Relaxed surfaces of PbPtBi5Sc5Sr12O36 (P1)

Miller indices refer to the conventional cell with roughly a = 8.2 Å, b = 12.9 Å, c = 8.2 Å, alpha = 90.0°, beta = 90.0°, gamma = 71.3°. A slab's termination, or an adsorbate's site, needn't be the most stable one. Unless it was free, the lattice is the bulk crystal's, which may come from another functional.

A (110) slab (10 Bi, 72 O, 2 Pb, 2 Pt, 10 Sc and 24 Sr atoms), relaxed in r2SCAN with the first 55 atoms held:
120
Lattice="8.1883 0 0 -0.0063 12.9491 0 0 0 30.8767" pbc="T T F"
O 3.846 12.186 11.92
O 2.064 1.56 11.958
O 3.735 6.117 12.138
O 0.19 12.181 12.067
O 0.317 6.048 12.151
Sr 2.02 4.005 12.668
O 2.026 10.103 12.798
Pt 0.003 10.325 12.895
Sc 4.103 10.329 12.893
Sr 6.178 3.782 12.998
O 6.173 10.559 12.995
O 4.589 1.562 13.628
O 7.839 1.682 13.623
O 7.986 8.484 13.721
O 4.352 8.501 13.846
O 6.138 6.154 13.873
Sr 1.957 12.778 13.953
Sc 0.008 6.485 14.162
Bi 4.093 6.466 14.17
Sr 6.264 12.708 14.302
O 3.723 4.383 14.469
O 2.05 6.784 14.46
O 0.378 4.4 14.584
O 0.205 11.156 14.748
O 3.882 11.329 14.73
Sr 1.972 9.189 15.26
O 2.044 1.929 15.391
Bi 0.018 2.545 15.486
Pb 4.112 2.512 15.5
Sr 6.218 8.991 15.512
O 6.179 3.152 15.57
O 4.39 6.744 16.22
O 7.871 6.857 16.194
O 7.833 0.701 16.376
O 4.539 0.702 16.546
Sr 2.008 5.244 16.576
O 6.15 11.258 16.598
Sc 0.011 11.608 16.788
Bi 4.102 11.585 16.788
Sr 6.16 5.173 17.011
O 2.062 11.949 16.982
O 3.752 9.555 17.077
O 0.332 9.593 17.182
O 3.699 3.571 17.331
O 0.392 3.4 17.358
O 2.044 7.292 17.967
Sc 4.088 7.773 18.048
Sr 1.965 1.251 18.078
Bi 0.003 7.744 18.064
O 6.145 8.153 18.18
Sr 6.262 1.052 18.361
O 4.341 11.907 18.836
O 8.005 12.052 18.827
O 6.15 3.508 19.022
O 7.901 5.857 18.962
Pb 4.134 12.92 7.609
Bi 8.155 12.881 7.712
O 6.21 0.547 7.88
Sr 6.071 6.164 8.062
O 7.878 4.265 8.434
O 4.395 4.228 8.511
O 6.156 8.73 8.497
O 8.024 11.132 8.743
Sr 2.147 2.94 8.83
O 4.224 11.173 8.861
Bi 4.112 9.044 9.03
Sc 8.139 9.063 9.147
O 3.984 6.99 9.153
Sr 6.107 2.671 9.27
O 2.017 9.278 9.29
O 0.535 0.939 9.421
O 0.042 7.073 9.368
O 3.71 1.083 9.458
Sc 4.07 5.188 10.24
O 2.042 4.797 10.271
Bi 0.004 5.185 10.261
Sr 1.953 11.556 10.406
O 6.13 5.519 10.503
Sr 6.194 11.478 10.584
O 4.409 9.347 11.036
O 7.933 9.477 11.055
O 6.151 0.947 11.208
O 7.925 3.288 11.203
O 4.358 3.31 11.276
Sc 0.016 1.278 11.606
Bi 4.101 1.278 11.584
Sr 1.975 7.851 11.573
Sr 6.204 7.732 11.845
O 4.414 5.873 19.049
Sr 2.005 10.486 19.248
Sc 8.181 3.816 19.326
Bi 4.128 3.835 19.431
O 3.889 1.753 19.645
Sr 6.236 10.356 19.636
O 2.016 4.083 19.749
O 0.185 1.772 19.782
O 3.668 8.704 19.865
O 0.315 8.775 19.858
O 2.006 12.732 20.484
Sr 2.022 6.473 20.605
O 6.218 0.183 20.702
Pt 0.018 12.913 20.655
Sc 4.153 12.874 20.728
Sr 6.074 6.245 21.149
O 8.173 11.118 21.426
O 4.436 3.982 21.452
O 7.656 4.182 21.491
O 4.1 11.002 21.649
Sr 2.194 2.369 21.661
O 6.1 8.859 21.703
Sc 0.019 8.848 21.852
Bi 3.995 8.967 21.873
O 0.089 6.976 22.003
Sr 5.979 2.141 22.174
O 3.911 7.009 22.252
O 0.24 0.813 22.369
O 0.013 3.379 22.429
O 1.989 9.404 22.448
O 3.84 0.822 22.469
Sr 2.017 11.856 22.812

A (110) slab (10 Bi, 72 O, 2 Pb, 2 Pt, 10 Sc and 24 Sr atoms), relaxed in r2SCAN with the first 55 atoms held:
120
Lattice="8.1883 0 0 -0.0063 12.9491 0 0 0 30.8767" pbc="T T F"
O 3.846 12.186 11.92
O 2.064 1.56 11.958
O 3.735 6.117 12.138
O 0.19 12.181 12.067
O 0.317 6.048 12.151
Sr 2.02 4.005 12.668
O 2.026 10.103 12.798
Pt 0.003 10.325 12.895
Sc 4.103 10.329 12.893
Sr 6.178 3.782 12.998
O 6.173 10.559 12.995
O 4.589 1.562 13.628
O 7.839 1.682 13.623
O 7.986 8.484 13.721
O 4.352 8.501 13.846
O 6.138 6.154 13.873
Sr 1.957 12.778 13.953
Sc 0.008 6.485 14.162
Bi 4.093 6.466 14.17
Sr 6.264 12.708 14.302
O 3.723 4.383 14.469
O 2.05 6.784 14.46
O 0.378 4.4 14.584
O 0.205 11.156 14.748
O 3.882 11.329 14.73
Sr 1.972 9.189 15.26
O 2.044 1.929 15.391
Bi 0.018 2.545 15.486
Pb 4.112 2.512 15.5
Sr 6.218 8.991 15.512
O 6.179 3.152 15.57
O 4.39 6.744 16.22
O 7.871 6.857 16.194
O 7.833 0.701 16.376
O 4.539 0.702 16.546
Sr 2.008 5.244 16.576
O 6.15 11.258 16.598
Sc 0.011 11.608 16.788
Bi 4.102 11.585 16.788
Sr 6.16 5.173 17.011
O 2.062 11.949 16.982
O 3.752 9.555 17.077
O 0.332 9.593 17.182
O 3.699 3.571 17.331
O 0.392 3.4 17.358
O 2.044 7.292 17.967
Sc 4.088 7.773 18.048
Sr 1.965 1.251 18.078
Bi 0.003 7.744 18.064
O 6.145 8.153 18.18
Sr 6.262 1.052 18.361
O 4.341 11.907 18.836
O 8.005 12.052 18.827
O 6.15 3.508 19.022
O 7.901 5.857 18.962
Pb 4.132 12.922 7.608
Bi 8.156 12.882 7.713
O 6.209 0.546 7.875
Sr 6.071 6.166 8.063
O 7.878 4.266 8.434
O 4.394 4.227 8.511
O 6.156 8.729 8.488
O 8.025 11.133 8.744
Sr 2.146 2.941 8.829
O 4.221 11.175 8.86
Bi 4.113 9.045 9.029
Sc 8.138 9.063 9.148
O 3.986 6.991 9.158
Sr 6.107 2.67 9.268
O 2.017 9.277 9.295
O 0.533 0.941 9.422
O 0.037 7.073 9.369
O 3.708 1.083 9.458
Sc 4.07 5.187 10.24
O 2.041 4.798 10.271
Bi 0.004 5.184 10.261
Sr 1.953 11.556 10.406
O 6.13 5.517 10.505
Sr 6.193 11.478 10.583
O 4.413 9.35 11.034
O 7.933 9.477 11.055
O 6.15 0.946 11.206
O 7.925 3.288 11.204
O 4.357 3.31 11.276
Sc 0.016 1.278 11.604
Bi 4.1 1.278 11.584
Sr 1.976 7.85 11.572
Sr 6.203 7.731 11.844
O 4.414 5.875 19.051
Sr 2.006 10.481 19.24
Sc 8.182 3.818 19.327
Bi 4.127 3.835 19.434
O 3.887 1.752 19.645
Sr 6.236 10.352 19.629
O 0.189 1.776 19.799
O 2.017 4.085 19.753
O 3.673 8.713 19.863
O 0.316 8.774 19.857
O 1.999 12.725 20.481
Sr 2.02 6.475 20.612
O 6.225 0.183 20.708
Pt 0.018 12.907 20.658
Sc 4.149 12.883 20.728
Sr 6.076 6.249 21.153
O 8.154 11.119 21.438
O 4.442 3.987 21.453
O 7.661 4.187 21.476
Sr 2.167 2.383 21.674
O 6.101 8.865 21.699
O 4.105 11.013 21.657
Sc 0.018 8.857 21.851
Bi 3.996 8.978 21.871
O 0.091 6.986 22.007
Sr 6.004 2.155 22.167
O 3.909 7.021 22.254
O 0.258 0.789 22.39
O 1.988 9.419 22.437
O 3.831 0.834 22.463
O 0.003 3.448 22.478
Sr 2.019 11.869 22.825

A (110) slab (10 Bi, 72 O, 2 Pb, 2 Pt, 10 Sc and 24 Sr atoms), relaxed in r2SCAN with the first 51 atoms held:
120
Lattice="8.1883 0 0 -0.0063 12.9491 0 0 0 30.8415" pbc="T T F"
O 3.863 1.789 12.016
O 2.075 4.112 12.053
O 0.207 1.784 12.162
O 0.328 8.6 12.247
O 3.745 8.669 12.234
Sr 2.03 6.557 12.764
O 2.036 12.655 12.894
Pt 0.013 12.877 12.991
Sc 4.113 12.881 12.988
O 6.189 0.162 13.09
Sr 6.189 6.333 13.094
O 4.6 4.114 13.723
O 7.849 4.234 13.719
O 7.997 11.036 13.816
O 4.362 11.053 13.942
Sr 1.974 2.381 14.048
O 6.149 8.706 13.968
Sc 0.018 9.037 14.258
Bi 4.104 9.018 14.266
Sr 6.281 2.311 14.398
O 3.733 6.935 14.564
O 2.06 9.336 14.555
O 0.389 6.952 14.679
O 0.221 0.759 14.844
O 3.899 0.932 14.826
Sr 1.982 11.741 15.355
O 2.055 4.481 15.486
Bi 0.029 5.097 15.582
Pb 4.123 5.064 15.595
Sr 6.229 11.543 15.608
O 6.19 5.704 15.666
O 4.401 9.296 16.315
O 7.881 9.409 16.289
O 7.843 3.252 16.471
O 4.549 3.254 16.641
O 6.166 0.861 16.693
Sr 2.018 7.796 16.671
Sc 0.027 1.211 16.884
Bi 4.119 1.188 16.884
O 2.079 1.552 17.078
Sr 6.17 7.725 17.107
O 3.763 12.107 17.172
O 0.343 12.145 17.277
O 3.71 6.123 17.426
O 0.403 5.952 17.454
O 2.054 9.844 18.063
Sc 4.098 10.325 18.144
Sr 1.975 3.803 18.173
Bi 0.014 10.296 18.159
O 6.155 10.705 18.275
Sr 6.273 3.604 18.456
O 2.225 2.945 7.163
Bi 0.043 2.493 7.736
Pb 4.132 2.539 7.83
O 6.104 3.171 7.806
Sr 6.085 8.679 8.126
O 7.878 6.821 8.519
O 4.424 6.77 8.602
O 6.138 11.277 8.601
O 8.117 0.732 8.811
Sr 2.109 5.418 8.782
O 4.255 0.704 8.917
O 3.966 9.53 9.146
Bi 4.134 11.556 9.171
Sc 8.165 11.621 9.239
Sr 6.145 5.199 9.353
O 2.075 11.825 9.417
O 0.376 3.519 9.516
O 0.07 9.636 9.46
O 3.677 3.626 9.627
O 2.048 7.288 10.331
Bi 0.022 7.733 10.344
Sc 4.072 7.694 10.323
Sr 1.961 1.203 10.474
O 6.138 8.099 10.572
Sr 6.256 1.087 10.69
O 4.45 11.875 11.15
O 7.954 12.034 11.141
O 6.15 3.491 11.306
O 7.913 5.853 11.31
O 4.392 5.869 11.384
Sc 0.019 3.845 11.69
Bi 4.111 3.839 11.702
Sr 1.971 10.406 11.708
Sr 6.235 10.265 11.947
O 4.365 1.489 18.92
O 8.004 1.679 18.913
O 6.186 6.041 19.049
O 4.454 8.434 19.136
O 7.895 8.426 19.114
Sr 2.041 0.073 19.322
Bi 4.172 6.388 19.506
Sc 8.182 6.41 19.506
O 3.915 4.307 19.739
Sr 6.236 12.898 19.728
O 2.086 6.636 19.794
O 0.183 4.26 19.891
O 0.332 11.336 19.956
O 3.692 11.264 19.961
O 2.014 2.311 20.546
Pt 0.04 2.513 20.747
Sr 2.072 9.01 20.693
Sc 4.163 2.517 20.821
O 6.231 2.737 20.809
Sr 6.156 8.735 21.256
O 8.182 0.737 21.482
O 7.966 6.29 21.508
O 4.512 6.572 21.527
O 4.14 0.614 21.746
Sr 2.089 5.053 21.778
O 6.139 11.406 21.807
Sc 0.054 11.375 21.95
Bi 4.029 11.52 21.968
O 0.138 9.511 22.103
Sr 6.132 4.796 22.152
O 3.955 9.559 22.341
O 0.263 3.353 22.463
O 3.743 3.4 22.538
O 2.014 11.965 22.538
Sr 2.063 1.475 22.902

A (110) slab (10 Bi, 72 O, 2 Pb, 2 Pt, 10 Sc and 24 Sr atoms), relaxed in r2SCAN with the first 51 atoms held:
120
Lattice="8.1883 0 0 -0.0063 12.9491 0 0 0 30.8415" pbc="T T F"
O 3.863 1.789 12.016
O 2.075 4.112 12.053
O 0.207 1.784 12.162
O 0.328 8.6 12.247
O 3.745 8.669 12.234
Sr 2.03 6.557 12.764
O 2.036 12.655 12.894
Pt 0.013 12.877 12.991
Sc 4.113 12.881 12.988
O 6.189 0.162 13.09
Sr 6.189 6.333 13.094
O 4.6 4.114 13.723
O 7.849 4.234 13.719
O 7.997 11.036 13.816
O 4.362 11.053 13.942
Sr 1.974 2.381 14.048
O 6.149 8.706 13.968
Sc 0.018 9.037 14.258
Bi 4.104 9.018 14.266
Sr 6.281 2.311 14.398
O 3.733 6.935 14.564
O 2.06 9.336 14.555
O 0.389 6.952 14.679
O 0.221 0.759 14.844
O 3.899 0.932 14.826
Sr 1.982 11.741 15.355
O 2.055 4.481 15.486
Bi 0.029 5.097 15.582
Pb 4.123 5.064 15.595
Sr 6.229 11.543 15.608
O 6.19 5.704 15.666
O 4.401 9.296 16.315
O 7.881 9.409 16.289
O 7.843 3.252 16.471
O 4.549 3.254 16.641
O 6.166 0.861 16.693
Sr 2.018 7.796 16.671
Sc 0.027 1.211 16.884
Bi 4.119 1.188 16.884
O 2.079 1.552 17.078
Sr 6.17 7.725 17.107
O 3.763 12.107 17.172
O 0.343 12.145 17.277
O 3.71 6.123 17.426
O 0.403 5.952 17.454
O 2.054 9.844 18.063
Sc 4.098 10.325 18.144
Sr 1.975 3.803 18.173
Bi 0.014 10.296 18.159
O 6.155 10.705 18.275
Sr 6.273 3.604 18.456
O 2.256 3.007 7.146
Bi 0.045 2.501 7.736
O 6.084 3.19 7.711
Pb 4.127 2.565 7.855
Sr 6.087 8.683 8.133
O 7.881 6.825 8.516
O 4.423 6.765 8.599
O 6.155 11.284 8.598
O 8.115 0.746 8.815
Sr 2.112 5.441 8.752
O 4.246 0.744 8.916
Bi 4.13 11.559 9.148
O 3.979 9.522 9.181
Sc 8.162 11.62 9.235
Sr 6.149 5.197 9.342
O 2.06 11.823 9.414
O 0.36 3.542 9.501
O 0.07 9.637 9.469
O 3.69 3.669 9.624
O 2.049 7.286 10.332
Bi 0.024 7.729 10.347
Sc 4.074 7.692 10.325
Sr 1.957 1.171 10.495
O 6.142 8.089 10.576
Sr 6.25 1.075 10.696
O 4.448 11.895 11.132
O 7.955 12.039 11.142
O 6.148 3.485 11.294
O 7.912 5.851 11.313
O 4.395 5.871 11.393
Sc 0.02 3.847 11.689
Bi 4.112 3.841 11.704
Sr 1.973 10.399 11.694
Sr 6.229 10.264 11.937
O 4.365 1.491 18.921
O 7.997 1.66 18.917
O 6.182 6.033 19.056
O 4.454 8.435 19.138
O 7.894 8.433 19.118
Sr 2.042 0.068 19.313
Bi 4.168 6.39 19.509
Sc 8.178 6.409 19.522
O 3.915 4.305 19.741
Sr 6.231 12.89 19.71
O 2.084 6.636 19.8
O 0.19 4.259 19.881
O 0.333 11.336 19.957
O 3.698 11.275 19.957
O 2.006 2.3 20.541
Pt 0.041 2.505 20.744
Sr 2.067 9.013 20.702
Sc 4.159 2.523 20.822
O 6.242 2.741 20.811
Sr 6.184 8.715 21.272
O 8.168 0.744 21.524
O 7.931 6.383 21.51
O 4.505 6.575 21.53
O 4.151 0.627 21.755
Sr 2.065 5.069 21.788
O 6.144 11.421 21.8
Sc 0.054 11.41 21.946
Bi 4.036 11.533 21.963
Sr 6.167 4.824 22.13
O 0.151 9.542 22.126
O 3.96 9.574 22.345
O 0.282 3.357 22.468
O 3.717 3.402 22.534
O 2.016 11.987 22.522
Sr 2.062 1.499 22.921

A (001) slab (10 Bi, 72 O, 2 Pb, 2 Pt, 10 Sc and 24 Sr atoms), relaxed in r2SCAN with the first 48 atoms held:
120
Lattice="8.1937 0 0 -4.0331 12.305 0 0 0 30.2258" pbc="T T F"
O -1.944 11.923 13.443
O -0.322 6.158 13.499
O 2.108 7.887 13.487
O 3.783 10.261 13.471
O 3.792 2.052 13.602
O 6.195 3.741 13.634
Sc 0.047 8.155 13.833
Bi 4.148 8.188 13.843
Bi 4.118 0.013 13.855
Pb 0.02 0.055 13.858
Bi 0.037 4.14 13.85
Sc 4.138 4.119 13.857
O 2.084 4.471 14.086
O 4.474 6.154 14.103
O -2.011 8.562 14.137
O 0.395 10.266 14.144
O 6.139 0.375 14.337
O 0.45 2.101 14.282
O 3.68 0.207 15.891
O 4.309 3.935 15.926
O -0.244 4.393 15.898
O 0.293 7.836 15.89
O 3.771 8.394 15.888
Sr -1.745 10.304 15.905
Sr 2.201 10.376 15.929
O -3.745 11.776 15.925
Sr 2.286 2.335 16.003
Sr 6.221 2.3 16.017
Sr -1.981 6.209 15.967
Sr 2.294 6.167 15.974
O 6.176 0.263 17.587
O 0.292 2.053 17.577
O -1.996 8.45 17.618
O 0.324 10.264 17.643
O 4.355 6.134 17.738
O 2.125 4.335 17.75
Sc 4.121 0.048 17.938
Sc 0.05 4.121 17.947
Pt 4.144 4.128 17.945
Bi 0.058 8.19 17.936
Sc 4.152 8.172 17.946
Bi 0.022 0.023 17.952
O 3.935 2.106 18.134
O 6.164 3.915 18.144
O -0.204 6.159 18.267
O 2.105 7.96 18.258
O 3.904 10.284 18.315
O -1.965 12.099 18.324
O 3.694 0.243 7.717
O -0.325 4.257 7.721
O 0.255 7.894 7.681
O 3.769 8.261 7.736
O -3.866 11.862 7.686
O 4.258 4.03 7.758
Sr 2.355 2.274 7.927
Sr 2.275 6.305 7.941
Sr 2.363 10.206 7.884
Sr -1.792 10.537 7.865
Sr 6.178 2.4 7.957
Sr -1.896 6.1 7.97
O 6.17 0.413 9.439
O 0.374 2.055 9.408
O -2.002 8.581 9.439
O 0.406 10.287 9.441
O 2.131 4.413 9.565
O 4.408 6.123 9.61
Bi 0.008 0.023 9.703
Sc 4.138 0.059 9.654
Sc 0.065 4.124 9.678
Bi 0.042 8.216 9.713
Sc 4.165 8.187 9.699
Pt 4.123 4.151 9.768
O 3.854 2.147 9.936
O 6.122 3.878 9.971
O -0.307 6.164 10.011
O 2.087 7.89 10.059
O 3.79 10.275 10.062
O -1.977 11.999 10.068
Sr 2.039 2.015 11.734
Sr 5.912 2.083 11.727
O 7.958 0.543 11.767
O 0.333 3.866 11.813
O 3.97 4.311 11.79
Sr 6.034 5.943 11.759
Sr 2.035 5.994 11.762
O 4.523 7.985 11.813
O -0.179 8.577 11.77
Sr -2.158 10.093 11.758
Sr 1.939 10.06 11.779
O 0.504 12.176 11.824
Sr 5.946 2.116 19.914
Sr 6.068 5.949 19.947
O 7.92 0.516 19.993
Sr 2.059 2.027 19.951
O 0.286 3.827 19.982
O 3.982 4.312 19.951
Sr 2.036 6.017 19.969
O 4.527 8.003 19.978
O -0.19 8.567 19.995
Sr 2.008 10.084 19.993
Sr -2.141 10.172 20.011
O 0.517 12.137 19.982
O 3.937 2.061 21.681
O 6.189 3.913 21.74
O -0.148 6.185 21.686
O 2.121 8.021 21.703
O 3.935 10.272 21.69
O -1.949 12.132 21.668
Sc 4.081 4.122 21.926
Sc -0.027 8.234 21.944
Bi 0.048 4.117 21.997
Bi 4.186 8.139 21.989
Bi 0.137 12.294 21.997
Pb 8.153 0.089 22.099
O 2.092 4.433 22.118
O 4.449 6.125 22.174
O 0.419 10.262 22.197
O -2.008 8.573 22.296
O 6.123 0.525 22.526
O 0.51 2.126 22.472

A (010) slab (5 Bi, 36 O, 1 Pb, 1 Pt, 5 Sc and 12 Sr atoms), relaxed in r2SCAN with the first 20 atoms held:
60
Lattice="8.1883 0 0 0.0104 8.1936 0 0 0 26.2311" pbc="T T F"
Sr 1.978 2.044 11.637
Sr 1.978 6.017 11.591
Sr 6.226 2.276 11.816
O 7.993 4.334 11.782
O 4.358 4.458 11.805
O 3.758 7.856 11.81
O 0.338 7.968 11.806
Sr 6.224 6.194 11.858
O 6.141 0.274 13.485
O 3.741 2.093 13.538
O 0.324 2.084 13.607
O 2.056 4.507 13.628
Bi -0.001 0.037 13.837
Sc 4.084 0.031 13.806
Sc 0.014 4.131 13.819
Bi 4.099 4.133 13.839
O 6.144 3.753 14.043
O 7.877 6.178 14.098
O 4.397 6.167 14.213
O 2.05 7.998 14.237
O 4.469 0.219 7.748
O 7.848 0.203 7.74
O 3.723 3.885 7.721
O 0.158 3.966 7.757
Sr 1.95 2.184 7.916
Sr 2.026 5.772 7.889
Sr 6.212 2.116 8.008
Sr 6.266 6.42 8.013
O 6.188 4.355 9.512
O 0.23 6.125 9.546
O 3.817 6.164 9.475
O 2.051 0.379 9.553
Sc 0.014 0.047 9.695
Sc 4.135 4.117 9.676
Pt 8.165 4.136 9.745
Bi 4.095 0.025 9.77
O 7.944 2.141 9.945
O 1.976 3.929 9.94
O 4.379 2.082 10.084
O 6.165 7.909 10.069
Sr 2.033 1.943 15.694
Sr 2.037 6.078 15.788
O 7.889 0.296 15.916
O 4.381 0.393 15.907
O 3.741 3.779 15.928
O 0.391 3.903 15.916
Sr 6.165 6.347 16.014
Sr 6.166 2.183 16.056
O 6.173 4.351 17.605
O 3.877 6.209 17.598
O 2.051 0.286 17.685
O 0.22 6.197 17.663
Bi 4.112 0.099 17.923
Sc 8.174 0.09 17.879
Bi 0.08 4.125 17.934
Pb 4.045 4.121 18.043
O 7.908 2.099 18.081
O 6.158 7.906 18.119
O 4.558 2.092 18.36
O 2.021 3.879 18.626

A (100) slab (10 Bi, 72 O, 2 Pb, 2 Pt, 10 Sc and 24 Sr atoms), relaxed in r2SCAN with the first 57 atoms held:
120
Lattice="8.1883 0 0 -0.0168 12.9893 0 0 0 30.8931" pbc="T T F"
Sr 1.972 2.822 12.04
Sr 6.218 2.511 12.123
Sc -0.008 9.02 12.114
Bi 4.098 9.049 12.125
O 2.058 9.059 12.586
O 0.205 4.703 12.81
O 3.882 4.852 12.899
O 7.884 10.924 13.006
Sr 1.957 6.478 13.145
O 4.385 10.894 13.076
O 2.027 12.669 13.07
Sc 4.088 0.016 13.423
Sr 6.264 6.213 13.383
Bi -0.013 12.974 13.419
O 3.752 2.025 13.713
O 6.145 0.242 13.756
O 0.332 1.993 13.82
O 4.583 8.06 13.924
O 7.832 8.158 13.992
O 6.15 3.675 14.351
Sr 2.014 10.59 14.62
Sc 0.011 3.842 14.714
Bi 4.102 3.823 14.699
Sr 6.172 10.213 14.751
O 2.062 3.998 15.073
O 0.311 12.536 15.431
O 3.728 12.599 15.462
O 7.826 5.723 15.607
O 2.038 7.296 15.555
O 4.532 5.622 15.744
Sr 1.982 1.426 16.024
Bi 0.012 7.733 16.001
Pb 4.106 7.698 15.992
Sr 6.23 1.182 16.187
O 3.717 9.813 16.288
O 6.173 8.168 16.432
O 0.372 9.758 16.391
O 4.341 2.854 16.532
O 8.005 2.974 16.611
O 6.132 11.588 16.873
Sr 1.958 5.143 17.299
Sc 0.002 11.679 17.303
Bi 4.087 11.66 17.297
Sr 6.256 4.814 17.407
O 2.043 11.741 17.72
O 0.386 7.295 18.012
O 7.997 0.555 18.148
O 3.693 7.449 18.092
O 4.362 0.493 18.258
O 2.036 2.404 18.38
Sr 2.001 9.24 18.49
Pt 0.013 2.524 18.59
Sc 4.113 2.528 18.591
O 6.183 2.651 18.81
Sr 6.153 8.922 18.797
O 3.857 4.597 18.925
O 0.2 4.506 19.04
O 4.012 2.522 7.789
O 2.024 9.989 7.897
O 4.29 8.394 8.006
O 8.022 8.367 8.083
Pb 4.114 10.396 8.246
Bi 0.054 10.354 8.4
Sr 2.209 3.918 8.522
Sr 5.963 3.906 8.619
O 6.21 10.725 8.628
O 3.63 12.402 8.609
O 0.369 12.372 8.749
O 4.065 5.502 8.854
O 8.113 5.504 8.89
Sr 2.142 7.621 9.087
O 6.245 1.457 9.217
Bi 4.144 1.297 9.411
Sr 6.127 7.544 9.391
Sc 8.173 1.133 9.6
O 2.017 1.583 9.784
O 8.026 3.232 10.345
O 0.327 10.084 10.412
O 3.853 10.193 10.411
O 4.305 3.154 10.546
O 1.977 4.997 10.719
Sr 2.095 11.87 10.693
Pt 0.015 5.16 10.798
Sc 4.093 5.219 10.825
O 6.213 5.316 10.945
Sr 6.127 11.503 11.005
O 3.775 7.243 11.158
O 4.379 0.354 11.309
O 0.217 7.066 11.258
O 7.866 0.441 11.417
O 6.144 8.912 11.656
O 4.301 10.588 19.067
O 7.927 10.842 19.224
O 6.12 6.4 19.457
Sr 1.979 0.14 19.79
Sc -0.001 6.382 19.876
Bi 4.091 6.421 19.939
Sr 6.222 0.011 19.987
O 2.046 6.415 20.246
O 0.215 2.123 20.516
O 7.955 8.337 20.523
O 3.962 2.26 20.707
Sr 2.03 3.883 20.965
O 4.263 8.3 21.003
O 2.052 10.066 21.006
Sc 4.084 10.459 21.025
Sr 6.24 3.867 21.073
Bi 8.139 10.339 21.3
O 6.057 10.463 21.375
O 3.895 12.473 21.393
O 0.178 12.417 21.575
O 4.424 5.508 21.752
O 7.928 5.752 21.78
Sr 1.812 7.804 22.178
Sc 0.073 1.241 22.292
O 6.319 1.673 22.339
Sr 6.365 7.574 22.272
Bi 4.031 1.244 22.548
O 1.876 1.944 22.699
O 0.039 9.263 23.047
